Relaxed surfaces of NiY2 (P3m1)

Miller indices refer to the conventional cell with roughly a = 9.5 Å, c = 6.1 Å. A slab's termination, or an adsorbate's site, needn't be the most stable one. Unless it was free, the lattice is the bulk crystal's, which may come from another functional.

A (0001) slab (14 Ni and 28 Y atoms), relaxed in PBEsol with the first 20 atoms held:
42
Lattice="9.583 0 0 -4.7915 8.2991 0 0 0 26.3595" pbc="T T F"
Y 0 5.533 10.771
Y 4.792 0.676 10.951
Y 2.981 3.812 10.951
Y 6.602 3.812 10.951
Y 0 2.161 12.108
Y -2.92 7.219 12.108
Y 2.92 7.219 12.108
Ni 2.747 1.586 12.527
Ni 6.836 1.586 12.527
Ni 4.792 5.127 12.527
Y 4.792 2.766 13.832
Y -1.801 4.493 14.06
Y 1.801 4.493 14.06
Y 0 7.612 14.06
Y 1.836 1.06 15.114
Y 7.747 1.06 15.114
Y 4.792 6.179 15.114
Ni 0 3.129 15.626
Ni -2.082 6.735 15.626
Ni 2.082 6.735 15.626
Y -1.75 4.522 7.938
Y 1.75 4.522 7.938
Y 0 7.554 7.938
Y 4.792 2.766 8.035
Y 1.894 1.094 9.1
Y 7.689 1.094 9.1
Y 4.792 6.112 9.1
Ni 0 3.148 9.494
Ni -2.065 6.725 9.494
Ni 2.065 6.725 9.494
Ni 0 0 10.513
Y 0 5.533 16.798
Ni 0 0 17.051
Y 4.792 0.689 17.197
Y 2.992 3.805 17.197
Y 6.591 3.805 17.197
Ni 2.248 1.298 17.719
Ni 7.335 1.298 17.719
Ni 4.792 5.704 17.719
Y 0 2.353 18.359
Y -2.754 7.123 18.359
Y 2.754 7.123 18.359

A (0001) slab (28 Ni and 56 Y atoms), relaxed in PBEsol with the first 32 atoms held:
84
Lattice="9.583 0 0 0 16.5983 0 0 0 27.6649" pbc="T T F"
Y 0 2.161 12.108
Y 2.92 7.219 12.108
Y 6.663 7.219 12.108
Y 4.792 10.46 12.108
Y 1.871 15.518 12.108
Y 7.712 15.518 12.108
Ni 2.747 1.586 12.527
Ni 6.836 1.586 12.527
Ni 4.792 5.127 12.527
Ni 2.044 9.885 12.527
Ni 7.539 9.885 12.527
Ni 0 13.426 12.527
Y 4.792 2.766 13.832
Y 0 11.066 13.832
Y 1.801 4.493 14.06
Y 7.782 4.493 14.06
Y 0 7.612 14.06
Y 2.991 12.792 14.06
Y 6.592 12.792 14.06
Y 4.792 15.911 14.06
Y 1.836 1.06 15.114
Y 7.747 1.06 15.114
Y 4.792 6.179 15.114
Y 2.955 9.359 15.114
Y 6.628 9.359 15.114
Y 0 14.478 15.114
Ni 0 3.129 15.626
Ni 2.082 6.735 15.626
Ni 7.501 6.735 15.626
Ni 4.792 11.428 15.626
Ni 2.71 15.034 15.626
Ni 6.873 15.034 15.626
Y 1.728 4.535 7.902
Y 7.855 4.535 7.902
Y 0 7.552 7.878
Y 3.043 12.837 7.889
Y 6.54 12.837 7.889
Y 4.792 15.845 7.913
Y 0 11.059 8.101
Y 2.911 9.37 9.073
Y 6.672 9.37 9.073
Y 0 14.427 9.053
Y 1.853 1.088 9.155
Y 7.73 1.088 9.155
Y 4.792 6.142 9.175
Ni 0 3.154 9.405
Ni 2.088 6.661 9.438
Ni 7.495 6.661 9.438
Ni 2.757 15.087 9.442
Ni 6.826 15.087 9.442
Ni 4.792 11.454 9.461
Ni 4.792 8.328 10.527
Ni 0 16.562 10.533
Y 0 5.519 10.743
Y 4.792 13.851 10.733
Y 0 8.949 10.938
Y 1.835 12.121 10.935
Y 7.748 12.121 10.935
Y 4.792 0.652 10.974
Y 2.953 3.834 10.98
Y 6.63 3.834 10.98
Y 0 5.531 16.818
Y 4.792 13.849 16.808
Y 4.792 0.701 16.946
Y 2.92 3.816 16.977
Y 6.663 3.816 16.977
Ni 4.792 8.418 17.009
Ni 0 16.521 16.993
Y 0 8.957 17.247
Y 1.789 12.133 17.224
Y 7.794 12.133 17.224
Ni 2.569 9.57 17.71
Ni 7.014 9.57 17.71
Ni 0 14.109 17.721
Ni 2.638 1.549 18.168
Ni 6.945 1.549 18.168
Ni 4.792 5.177 18.156
Y 0 2.225 18.282
Y 2.905 7.028 18.31
Y 6.678 7.028 18.31
Y 2.098 15.582 18.348
Y 7.485 15.582 18.348
Y 4.792 10.708 18.382
Y 4.792 2.767 19.57

A (01-11) slab (21 Ni and 42 Y atoms), relaxed in PBEsol with the first 21 atoms held:
63
Lattice="9.583 0 0 -4.7915 10.3488 0 0 0 28.7623" pbc="T T F"
Y 4.792 1.508 12.608
Y 4.792 10.078 12.619
Ni -2.747 7.339 12.748
Ni 2.747 7.339 12.748
Y 2.981 4.613 12.814
Y 6.602 4.613 12.814
Y 0 6.628 12.755
Ni 2.082 1.368 13.351
Ni 7.501 1.368 13.351
Y 0 3.125 13.697
Y 4.792 7.173 14.5
Y -1.836 9.306 14.508
Y 1.836 9.306 14.508
Ni 4.792 4.5 14.863
Ni 4.792 0.774 15.172
Y -1.801 5.924 15.714
Y 1.801 5.924 15.714
Y 2.92 2.572 15.776
Y 6.663 2.572 15.776
Y 0 0.472 15.898
Ni 0 7.953 16.154
Y 2.957 1.004 7.728
Y 6.626 1.004 7.728
Y 4.792 6.325 7.678
Y 0 3.405 7.944
Y 0 8.306 7.854
Ni 2.656 3.679 8.191
Ni 6.927 3.679 8.191
Ni -2.816 8.08 8.58
Ni 2.816 8.08 8.58
Y 4.792 9.806 8.733
Ni 4.792 0.382 9.488
Y 4.792 3.332 9.622
Y -1.849 5.805 9.74
Y 1.849 5.805 9.74
Ni 0 7.741 10.304
Y 1.77 2.297 10.642
Y 7.813 2.297 10.642
Y 4.792 7.194 10.906
Y -1.989 9.343 10.854
Y 1.989 9.343 10.854
Ni 0 4.246 11.117
Y 0 3.363 17.458
Y 4.792 5.191 17.622
Y 4.792 0.032 17.737
Ni 2.034 0.635 17.792
Ni 7.549 0.635 17.792
Y -2.997 8.295 17.786
Y 2.997 8.295 17.786
Ni -1.83 5.072 18.443
Ni 1.83 5.072 18.443
Y 0 7.027 18.794
Y 2.939 2.709 19.247
Y 6.644 2.709 19.247
Y 0 0.562 19.432
Ni 4.792 8.095 19.77
Y 3.09 6.134 20.477
Y 6.493 6.134 20.477
Ni 4.792 3.997 20.612
Y 0 4.221 20.561
Y -1.777 9.808 20.596
Y 1.777 9.808 20.596
Ni 4.792 1.429 20.682
